Relaxed structures from a DFT study of CH3O adsorbed on Si-terminated ZrSi2(021) (axes c < a < b)

They can include metastable forms and reference structures, such as a clean host or a free molecule. Learned potentials proposed many of the starting structures, and made any amorphous part.

A slab (CH3OSi36Zr18), relaxed in rev-vdW-DF2 with the first 30 atoms held:
59
Lattice="9.9472 0 0 -3.7619 9.2084 0 0 0 25" pbc="T T F"
Si 2.498 0.55 6
Si 4.559 3.619 6
Si 6.621 6.689 6
Si 7.399 1.712 6.352
Si -0.487 4.781 6.352
Si 1.575 7.851 6.352
Zr 9.669 0.187 7.045
Zr 1.783 3.256 7.045
Zr 3.845 6.326 7.045
Zr 4.782 1.242 7.301
Zr 6.844 4.311 7.301
Zr -1.041 7.381 7.301
Si -0.833 2.787 7.994
Si 1.229 5.856 7.994
Si 3.291 8.926 7.994
Si 2.007 0.879 8.345
Si 4.068 3.949 8.345
Si 6.13 7.018 8.345
Si 5.917 2.707 9.291
Si -1.969 5.777 9.291
Si 0.093 8.846 9.291
Si 8.756 0.8 9.642
Si 0.871 3.869 9.642
Si 2.932 6.939 9.642
Zr 3.141 2.345 10.335
Zr 5.202 5.414 10.335
Zr -2.683 8.484 10.335
Zr 6.14 0.33 10.591
Zr 8.202 3.4 10.591
Zr 0.316 6.469 10.591
Si 0.501 1.888 11.257
Si 2.58 4.963 11.27
Si 4.627 8.011 11.272
Si 5.413 3.056 11.659
Si -2.482 6.111 11.661
Si -0.392 9.171 11.652
Si 7.245 1.821 12.59
Si -0.644 4.88 12.588
Si 1.423 7.954 12.595
Si 2.287 2.978 12.957
Si 4.353 5.988 13.023
Si -3.585 9.037 12.971
Zr 4.595 1.395 13.633
Zr 6.648 4.442 13.646
Zr -1.248 7.489 13.635
Zr -0.363 2.471 13.894
Zr 1.69 5.553 13.857
Zr 3.746 8.613 13.859
Si 1.937 0.929 14.324
Si 3.895 4.056 14.556
Si 5.967 7.136 14.559
Si 7.04 1.944 14.93
Si -0.834 5.023 14.93
Si 1.222 8.09 14.938
O 0.878 1.598 15.55
C 1.211 1.933 16.911
H 1.954 2.745 16.925
H 1.612 1.04 17.413
H 0.287 2.26 17.405

A slab (CH3OSi36Zr18), relaxed in rev-vdW-DF2 with the first 30 atoms held:
59
Lattice="9.9472 0 0 -3.7619 9.2084 0 0 0 25" pbc="T T F"
Si 2.498 0.55 6
Si 4.559 3.619 6
Si 6.621 6.689 6
Si 7.399 1.712 6.352
Si -0.487 4.781 6.352
Si 1.575 7.851 6.352
Zr 9.669 0.187 7.045
Zr 1.783 3.256 7.045
Zr 3.845 6.326 7.045
Zr 4.782 1.242 7.301
Zr 6.844 4.311 7.301
Zr -1.041 7.381 7.301
Si -0.833 2.787 7.994
Si 1.229 5.856 7.994
Si 3.291 8.926 7.994
Si 2.007 0.879 8.345
Si 4.068 3.949 8.345
Si 6.13 7.018 8.345
Si 5.917 2.707 9.291
Si -1.969 5.777 9.291
Si 0.093 8.846 9.291
Si 8.756 0.8 9.642
Si 0.871 3.869 9.642
Si 2.932 6.939 9.642
Zr 3.141 2.345 10.335
Zr 5.202 5.414 10.335
Zr -2.683 8.484 10.335
Zr 6.14 0.33 10.591
Zr 8.202 3.4 10.591
Zr 0.316 6.469 10.591
Si 0.501 1.888 11.257
Si 2.58 4.963 11.27
Si 4.627 8.011 11.272
Si 5.412 3.056 11.659
Si -2.482 6.111 11.661
Si -0.392 9.171 11.652
Si 7.245 1.821 12.59
Si -0.644 4.88 12.589
Si 1.423 7.953 12.595
Si 2.287 2.978 12.957
Si 4.353 5.987 13.024
Si -3.585 9.037 12.97
Zr 4.595 1.395 13.633
Zr 6.648 4.442 13.646
Zr -1.248 7.489 13.635
Zr -0.363 2.471 13.894
Zr 1.69 5.553 13.857
Zr 3.746 8.613 13.859
Si 1.937 0.928 14.324
Si 3.894 4.055 14.556
Si 5.967 7.136 14.559
Si 7.04 1.943 14.93
Si -0.834 5.022 14.93
Si 1.222 8.089 14.938
O 0.878 1.597 15.549
C 1.209 1.925 16.913
H 1.944 2.744 16.932
H 1.619 1.032 17.408
H 0.282 2.238 17.41

A slab (CH3OSi36Zr18), relaxed in rev-vdW-DF2 with the first 30 atoms held:
59
Lattice="9.9472 0 0 -3.7619 9.2084 0 0 0 25" pbc="T T F"
Si 2.498 0.55 6
Si 4.559 3.619 6
Si 6.621 6.689 6
Si 7.399 1.712 6.352
Si -0.487 4.781 6.352
Si 1.575 7.851 6.352
Zr 9.669 0.187 7.045
Zr 1.783 3.256 7.045
Zr 3.845 6.326 7.045
Zr 4.782 1.242 7.301
Zr 6.844 4.311 7.301
Zr -1.041 7.381 7.301
Si -0.833 2.787 7.994
Si 1.229 5.856 7.994
Si 3.291 8.926 7.994
Si 2.007 0.879 8.345
Si 4.068 3.949 8.345
Si 6.13 7.018 8.345
Si 5.917 2.707 9.291
Si -1.969 5.777 9.291
Si 0.093 8.846 9.291
Si 8.756 0.8 9.642
Si 0.871 3.869 9.642
Si 2.932 6.939 9.642
Zr 3.141 2.345 10.335
Zr 5.202 5.414 10.335
Zr -2.683 8.484 10.335
Zr 6.14 0.33 10.591
Zr 8.202 3.4 10.591
Zr 0.316 6.469 10.591
Si 0.504 1.872 11.272
Si 2.563 4.958 11.257
Si 4.642 8.033 11.27
Si 5.431 3.033 11.652
Si -2.473 6.125 11.659
Si -0.42 9.181 11.661
Si 7.247 1.815 12.595
Si -0.641 4.89 12.59
Si 1.418 7.949 12.588
Si 2.239 2.898 12.971
Si 4.349 6.048 12.957
Si -3.533 9.058 13.023
Zr 4.576 1.35 13.635
Zr 6.657 4.465 13.633
Zr -1.237 7.512 13.646
Zr -0.377 2.475 13.859
Zr 1.699 5.541 13.893
Zr 3.752 8.623 13.857
Si 3.998 3.999 14.324
Si 1.844 0.998 14.559
Si 5.956 7.126 14.555
Si 7.046 1.951 14.938
Si -0.846 5.013 14.93
Si 1.228 8.092 14.93
O 2.94 4.666 15.55
C 3.278 5.013 16.908
H 3.989 5.853 16.913
H 3.721 4.136 17.403
H 2.348 5.302 17.415

A slab (CH3OSi36Zr18), relaxed in rev-vdW-DF2 with the first 30 atoms held:
59
Lattice="9.9472 0 0 -3.7619 9.2084 0 0 0 25" pbc="T T F"
Si 2.498 0.55 6
Si 4.559 3.619 6
Si 6.621 6.689 6
Si 7.399 1.712 6.352
Si -0.487 4.781 6.352
Si 1.575 7.851 6.352
Zr 9.669 0.187 7.045
Zr 1.783 3.256 7.045
Zr 3.845 6.326 7.045
Zr 4.782 1.242 7.301
Zr 6.844 4.311 7.301
Zr -1.041 7.381 7.301
Si -0.833 2.787 7.994
Si 1.229 5.856 7.994
Si 3.291 8.926 7.994
Si 2.007 0.879 8.345
Si 4.068 3.949 8.345
Si 6.13 7.018 8.345
Si 5.917 2.707 9.291
Si -1.969 5.777 9.291
Si 0.093 8.846 9.291
Si 8.756 0.8 9.642
Si 0.871 3.869 9.642
Si 2.932 6.939 9.642
Zr 3.141 2.345 10.335
Zr 5.202 5.414 10.335
Zr -2.683 8.484 10.335
Zr 6.14 0.33 10.591
Zr 8.202 3.4 10.591
Zr 0.316 6.469 10.591
Si 0.504 1.872 11.272
Si 2.563 4.958 11.257
Si 4.642 8.033 11.27
Si 5.431 3.033 11.652
Si -2.473 6.125 11.659
Si -0.42 9.181 11.661
Si 7.246 1.815 12.595
Si -0.641 4.89 12.59
Si 1.418 7.949 12.588
Si 2.239 2.898 12.97
Si 4.349 6.047 12.958
Si -3.533 9.057 13.024
Zr 4.575 1.35 13.635
Zr 6.657 4.465 13.633
Zr -1.237 7.512 13.646
Zr -0.377 2.474 13.859
Zr 1.699 5.54 13.894
Zr 3.752 8.623 13.857
Si 3.998 3.998 14.324
Si 1.844 0.998 14.559
Si 5.956 7.125 14.556
Si 7.046 1.951 14.938
Si -0.846 5.013 14.93
Si 1.228 8.092 14.93
O 2.939 4.667 15.549
C 3.259 4.978 16.918
H 3.998 5.793 16.952
H 3.66 4.079 17.407
H 2.329 5.292 17.411

A slab (CH3OSi36Zr18), relaxed in rev-vdW-DF2 with the first 30 atoms held:
59
Lattice="9.9472 0 0 -3.7619 9.2084 0 0 0 25" pbc="T T F"
Si 2.498 0.55 6
Si 4.559 3.619 6
Si 6.621 6.689 6
Si 7.399 1.712 6.352
Si -0.487 4.781 6.352
Si 1.575 7.851 6.352
Zr 9.669 0.187 7.045
Zr 1.783 3.256 7.045
Zr 3.845 6.326 7.045
Zr 4.782 1.242 7.301
Zr 6.844 4.311 7.301
Zr -1.041 7.381 7.301
Si -0.833 2.787 7.994
Si 1.229 5.856 7.994
Si 3.291 8.926 7.994
Si 2.007 0.879 8.345
Si 4.068 3.949 8.345
Si 6.13 7.018 8.345
Si 5.917 2.707 9.291
Si -1.969 5.777 9.291
Si 0.093 8.846 9.291
Si 8.756 0.8 9.642
Si 0.871 3.869 9.642
Si 2.932 6.939 9.642
Zr 3.141 2.345 10.335
Zr 5.202 5.414 10.335
Zr -2.683 8.484 10.335
Zr 6.14 0.33 10.591
Zr 8.202 3.4 10.591
Zr 0.316 6.469 10.591
Si 0.515 1.881 11.275
Si 2.578 4.952 11.282
Si 4.638 8.018 11.282
Si 5.41 3.062 11.654
Si -2.489 6.111 11.654
Si -0.432 9.199 11.677
Si 7.231 1.818 12.595
Si -0.649 4.896 12.595
Si 1.39 7.975 12.621
Si 2.249 2.946 13.007
Si 4.344 5.991 12.965
Si -3.577 9.082 13.007
Zr 4.559 1.452 13.626
Zr 6.634 4.452 13.64
Zr -1.32 7.508 13.626
Zr -0.397 2.494 13.87
Zr 1.701 5.588 13.865
Zr 3.717 8.59 13.865
Si 1.799 1.019 14.549
Si 3.889 4.072 14.513
Si 5.948 7.137 14.513
Si 7.024 1.925 14.936
Si -0.826 5.047 14.935
Si 0.902 8.303 15.005
O 2.385 7.306 15.397
H 3.643 6.456 16.798
C 2.737 7.073 16.795
H 1.908 6.545 17.29
H 2.925 8.04 17.283
